Relaxed structures: Cmce Ga(100) on I4/mcm Ta2Ni(110)

2 cells of Ga(100) on 3 of Ta2Ni(110), with [011] along [1-13]; the film is strained by −2.7% and −4.2% in the plane and +4.0% along its normal. The learned potential PET-MAD placed the film on the substrate, for up to three pairs of terminations. DFT then relaxed up to 6 Å on each side of the interface, with the rest of the substrate held and the rest of the film rigid, and the same atoms of each slab alone.

The interface (Ga48Ni18Ta36), relaxed in r2SCAN+rVV10:
102
Lattice="7.247 4.3605 0 -7.247 4.3605 0 0 0 38.4" pbc="T T F"
Ta 0.003 2.179 6.697
Ta -2.413 6.54 6.697
Ta 2.419 6.54 6.697
Ta -2.413 3.586 7.83
Ta 2.418 3.587 7.83
Ta -4.828 5.128 7.829
Ta 0.004 5.128 7.829
Ta 4.835 5.128 7.829
Ta 0.002 7.947 7.83
Ta -0.001 2.18 9.243
Ta -2.417 6.54 9.243
Ta 2.414 6.54 9.243
Ni -6.036 4.361 9.989
Ni -3.621 4.358 9.989
Ni -1.205 4.361 9.989
Ni 1.21 4.358 9.989
Ni 3.627 4.361 9.989
Ni 6.041 4.358 9.989
Ta -2.415 2.181 10.824
Ta 2.416 2.181 10.824
Ta 0.001 6.541 10.824
Ta 0 0.794 12.174
Ta -4.831 3.567 12.174
Ta 0 3.567 12.174
Ta 4.831 3.567 12.174
Ta -2.416 5.154 12.174
Ta 2.416 5.154 12.174
Ta -2.416 2.18 13.56
Ta 2.416 2.18 13.56
Ta 0 6.541 13.56
Ni -6.039 4.362 14.354
Ni -3.624 4.36 14.353
Ni -1.208 4.358 14.354
Ni 1.209 4.354 14.356
Ni 3.623 4.36 14.364
Ni 6.037 4.367 14.357
Ta -2.416 6.546 15.138
Ta 2.415 6.535 15.137
Ta 0 2.18 15.155
Ta -2.416 3.591 16.526
Ta -4.832 5.129 16.526
Ta -0.002 5.13 16.514
Ta 0 7.951 16.514
Ta 2.417 3.59 16.557
Ta 4.828 5.13 16.558
Ta -0.002 2.18 17.899
Ta 2.419 6.512 17.851
Ta -2.423 6.567 17.851
Ni -6.033 4.334 18.75
Ni 1.193 4.347 18.807
Ni -3.626 4.359 18.782
Ni -1.218 4.386 18.751
Ni 6.05 4.372 18.808
Ni 3.622 4.359 18.887
Ga -2.42 2.192 19.035
Ga 2.416 2.167 19.035
Ga -0.002 6.54 19.005
Ga -4.82 3.201 20.501
Ga -2.432 5.515 20.501
Ga 0.237 0.839 20.704
Ga -0.24 3.52 20.704
Ga 4.964 3.83 20.866
Ga 2.277 4.886 20.866
Ga -1.441 1.577 22.516
Ga 1.431 2.778 22.518
Ga -2.398 3.946 22.562
Ga -4.866 4.765 22.564
Ga -1.251 6.45 22.615
Ga 1.239 6.623 22.612
Ga 3.62 4.356 23.158
Ga -6.053 3.858 24.845
Ga -1.211 4.851 24.841
Ga 2.494 1.738 24.92
Ga -2.512 2.614 24.923
Ga 1.041 3.891 24.894
Ga 6.189 4.82 24.888
Ga 2.469 6.017 24.904
Ga -2.485 7.054 24.908
Ga -1.157 1.783 27.213
Ga 1.14 2.567 27.222
Ga -2.48 3.955 27.22
Ga 4.767 3.955 27.22
Ga -4.784 4.756 27.212
Ga 2.463 4.756 27.212
Ga -1.157 6.143 27.213
Ga 1.14 6.927 27.222
Ga 2.505 1.662 29.515
Ga -2.522 2.686 29.517
Ga -6.144 3.844 29.517
Ga 1.103 3.844 29.517
Ga -1.117 4.868 29.508
Ga 6.13 4.868 29.508
Ga 2.505 6.022 29.515
Ga -2.522 7.046 29.517
Ga -1.218 1.928 31.82
Ga 1.214 2.435 31.831
Ga -2.415 4.107 31.824
Ga 4.832 4.107 31.824
Ga -4.847 4.616 31.831
Ga 2.4 4.616 31.831
Ga -1.218 6.289 31.82
Ga 1.214 6.795 31.831

The strained slab of Cmce Ga(100) alone (Ga48), relaxed in r2SCAN+rVV10:
48
Lattice="7.247 4.3605 0 -7.247 4.3605 0 0 0 25.6" pbc="T T F"
Ga 2.401 1.88 7.048
Ga -2.432 2.459 7.048
Ga -6.055 4.06 7.047
Ga 1.192 4.06 7.047
Ga -1.223 4.64 7.047
Ga 6.024 4.64 7.047
Ga 2.401 6.241 7.048
Ga -2.432 6.82 7.048
Ga -1.144 1.691 9.344
Ga 1.116 2.649 9.346
Ga -2.508 3.871 9.345
Ga 4.739 3.871 9.345
Ga -4.768 4.829 9.343
Ga 2.479 4.829 9.343
Ga -1.144 6.051 9.344
Ga 1.116 7.009 9.346
Ga 2.469 1.776 11.649
Ga 2.469 6.137 11.649
Ga -2.497 2.564 11.652
Ga -6.121 3.954 11.655
Ga 1.126 3.954 11.655
Ga -1.154 4.745 11.651
Ga 6.093 4.745 11.651
Ga -2.497 6.924 11.652
Ga -1.16 1.778 13.928
Ga 1.137 2.562 13.937
Ga -2.484 3.95 13.935
Ga 4.763 3.95 13.935
Ga -4.788 4.751 13.927
Ga 2.46 4.751 13.927
Ga -1.16 6.138 13.928
Ga 1.137 6.922 13.937
Ga 2.502 1.657 16.23
Ga -2.525 2.68 16.232
Ga -6.147 3.839 16.232
Ga 1.1 3.839 16.232
Ga -1.121 4.863 16.223
Ga 6.126 4.863 16.223
Ga 2.502 6.017 16.23
Ga -2.525 7.041 16.232
Ga -1.222 1.923 18.535
Ga 1.21 2.43 18.546
Ga -2.418 4.102 18.539
Ga 4.829 4.102 18.539
Ga -4.85 4.611 18.546
Ga 2.397 4.611 18.546
Ga -1.222 6.284 18.535
Ga 1.21 6.79 18.546

The interface (Ga48Ni18Ta36), relaxed in r2SCAN+rVV10:
102
Lattice="7.247 4.3605 0 -7.247 4.3605 0 0 0 38.4" pbc="T T F"
Ta -2.418 2.184 6.78
Ta 2.413 2.184 6.78
Ta -0.003 6.545 6.78
Ni -6.042 4.362 7.236
Ni -3.626 4.363 7.235
Ni -1.211 4.362 7.236
Ni 1.205 4.363 7.235
Ni 3.621 4.362 7.236
Ni 6.037 4.363 7.235
Ta -0.002 2.182 8.114
Ta -2.418 6.543 8.114
Ta 2.414 6.543 8.114
Ta -2.42 3.567 9.447
Ta 2.411 3.567 9.447
Ta -4.833 5.156 9.445
Ta -0.002 5.156 9.445
Ta 4.829 5.156 9.445
Ta -0.005 7.928 9.447
Ta 0 2.181 10.823
Ta -2.415 6.542 10.823
Ta 2.416 6.542 10.823
Ni -6.039 4.361 11.593
Ni -3.623 4.36 11.593
Ni -1.208 4.361 11.593
Ni 1.208 4.361 11.593
Ni 3.624 4.361 11.593
Ni 6.039 4.36 11.593
Ta -2.416 2.18 12.387
Ta 2.416 2.18 12.387
Ta 0 6.541 12.387
Ta 0.007 0.798 13.767
Ta -4.826 3.583 13.758
Ta 0.01 3.584 13.769
Ta 4.834 3.584 13.763
Ta -2.408 5.156 13.765
Ta 2.422 5.16 13.76
Ta -2.404 2.215 15.126
Ta 2.463 2.217 15.202
Ta -0.041 6.563 15.194
Ni -6.017 4.411 15.918
Ni 1.203 4.389 15.939
Ni 3.632 4.368 15.95
Ni 6.039 4.368 15.941
Ni -3.609 4.425 15.95
Ni -1.205 4.411 15.96
Ta 2.437 6.572 16.682
Ta 0.001 2.199 16.773
Ta -2.412 6.587 17.045
Ta -2.421 3.553 17.982
Ta 4.823 5.203 18.029
Ta 0.09 8.008 18.031
Ta 2.378 3.669 18.102
Ta -4.813 5.182 18.138
Ta 0.012 5.19 18.111
Ga 2.365 6.584 19.306
Ga -0.137 2.389 19.384
Ga -2.284 5.328 19.917
Ga 5.569 3.537 20.045
Ga 2.626 2.187 20.458
Ga -6.252 4.255 20.477
Ga 1.192 4.433 20.537
Ga -2.594 1.854 20.559
Ga -0.648 2.337 22.163
Ga -4.604 3.145 22.172
Ga -1.302 6.543 22.241
Ga -2.405 4.249 22.495
Ga 4.928 4.541 22.609
Ga 1.459 1.131 22.725
Ga 2.639 3.551 22.666
Ga 0.981 5.671 22.718
Ga -1.073 3.398 24.7
Ga 2.544 6.535 24.71
Ga -2.381 5.613 24.838
Ga -1.109 7.808 24.787
Ga 2.586 2.114 24.947
Ga 1.183 4.302 24.939
Ga -6.073 4.274 24.976
Ga 4.823 5.668 24.971
Ga 1.19 1.318 27.189
Ga -1.114 2.119 27.181
Ga -4.734 3.507 27.182
Ga 2.513 3.507 27.182
Ga -2.437 4.291 27.191
Ga 4.81 4.291 27.191
Ga 1.19 5.679 27.189
Ga -1.114 6.48 27.181
Ga 2.553 2.232 29.477
Ga -1.072 3.386 29.483
Ga -6.099 4.41 29.486
Ga 1.148 4.41 29.486
Ga -2.474 5.568 29.486
Ga 4.773 5.568 29.486
Ga 2.553 6.592 29.477
Ga -1.072 7.747 29.483
Ga 1.255 1.471 31.793
Ga -1.177 1.98 31.799
Ga -4.795 3.652 31.789
Ga 2.452 3.652 31.789
Ga -2.363 4.159 31.8
Ga 4.884 4.159 31.8
Ga 1.255 5.832 31.793
Ga -1.177 6.34 31.799

The interface (Ga48Ni18Ta36), relaxed in r2SCAN+rVV10:
102
Lattice="7.247 4.3605 0 -7.247 4.3605 0 0 0 38.4" pbc="T T F"
Ta -2.415 3.518 6.896
Ta 2.416 3.518 6.896
Ta -4.829 5.21 6.895
Ta 0.002 5.21 6.895
Ta 4.833 5.21 6.895
Ta 0 7.878 6.896
Ta 0 2.183 7.911
Ta -2.415 6.543 7.911
Ta 2.416 6.543 7.911
Ni -6.038 4.361 8.938
Ni -3.623 4.36 8.938
Ni -1.207 4.361 8.938
Ni 1.208 4.36 8.938
Ni 3.625 4.361 8.938
Ni 6.04 4.36 8.938
Ta -2.418 2.181 9.657
Ta 2.414 2.181 9.657
Ta -0.002 6.541 9.657
Ta 0.001 0.805 11.09
Ta -4.832 3.561 11.092
Ta -0.001 3.56 11.092
Ta 4.831 3.561 11.092
Ta -2.415 5.166 11.09
Ta 2.416 5.166 11.09
Ta -2.416 2.18 12.439
Ta 2.416 2.18 12.439
Ta 0 6.541 12.439
Ni -6.039 4.361 13.233
Ni -3.623 4.36 13.233
Ni -1.208 4.361 13.233
Ni 1.208 4.361 13.233
Ni 3.624 4.361 13.233
Ni 6.039 4.36 13.233
Ta 0.003 2.179 14.043
Ta -2.419 6.541 14.045
Ta 2.415 6.541 14.041
Ta -2.422 3.573 15.416
Ta 2.412 3.575 15.439
Ta -4.827 5.144 15.44
Ta 0.003 5.15 15.413
Ta 4.825 5.148 15.416
Ta 0.006 7.934 15.421
Ta 0.025 2.169 16.783
Ta -2.442 6.547 16.788
Ta 2.414 6.543 16.789
Ni 1.205 4.337 17.611
Ni -6.023 4.358 17.623
Ni -3.621 4.386 17.624
Ni -1.209 4.361 17.558
Ni 3.605 4.364 17.617
Ni 6.041 4.363 17.574
Ta -2.403 2.18 18.294
Ta -0.013 6.533 18.298
Ta 2.406 2.182 18.496
Ga -0.05 3.443 19.44
Ga 4.874 3.546 19.449
Ga -0.032 0.769 19.481
Ga -4.784 3.495 19.507
Ga -2.365 5.256 19.473
Ga 2.366 5.26 19.476
Ga -2.128 2.514 21.027
Ga -0.197 6.245 21.041
Ga 1.228 1.98 21.343
Ga 3.616 2.569 21.385
Ga 2.217 5.13 22.035
Ga -4.581 3.279 22.103
Ga -2.439 4.897 22.303
Ga 0.083 8.53 22.272
Ga -0.096 3.903 22.386
Ga 4.845 4.679 22.421
Ga -0.098 2.63 24.637
Ga -3.723 3.996 24.566
Ga 3.497 3.997 24.625
Ga -6.013 4.874 24.59
Ga 1.199 4.881 24.564
Ga -2.427 6.225 24.565
Ga -0.101 7.03 24.631
Ga -2.421 1.853 24.67
Ga 1.222 1.861 26.925
Ga -3.728 2.646 26.934
Ga 3.519 2.646 26.934
Ga -0.102 4.034 26.932
Ga -2.405 4.835 26.924
Ga 4.842 4.835 26.924
Ga 1.222 6.222 26.925
Ga -0.102 8.394 26.932
Ga -2.363 1.741 29.227
Ga -0.143 2.764 29.229
Ga -3.765 3.923 29.229
Ga 3.482 3.923 29.229
Ga -5.986 4.947 29.22
Ga 1.261 4.947 29.22
Ga -2.363 6.101 29.227
Ga -0.143 7.125 29.229
Ga 1.16 2.007 31.532
Ga -3.655 2.514 31.543
Ga 3.592 2.514 31.543
Ga -0.036 4.186 31.536
Ga -2.468 4.695 31.543
Ga 4.779 4.695 31.543
Ga 1.16 6.368 31.532
Ga -0.036 8.547 31.536
